Relaxed crystal structures

UMn2Ge2 (I4/mmm), relaxed in PBE:
{"group": "I4/mmm", "cell": {"a": 3.987, "c": 10.451}, "sites": [["U", "2a", 0, 0, 0], ["Mn", "4d", 0, 0.5, 0.25], ["Ge", "4e", 0, 0, 0.3796]]}

U3Fe5Ge2 (P4/mmm), relaxed in r2SCAN:
{"group": "P4/mmm", "cell": {"a": 2.96, "c": 17.575}, "sites": [["Fe", "1a", 0, 0, 0], ["Fe", "2h", 0.5, 0.5, 0.0789], ["Fe", "2g", 0, 0, 0.1545], ["Ge", "2h", 0.5, 0.5, 0.2314], ["U", "2g", 0, 0, 0.3586], ["U", "1d", 0.5, 0.5, 0.5]]}
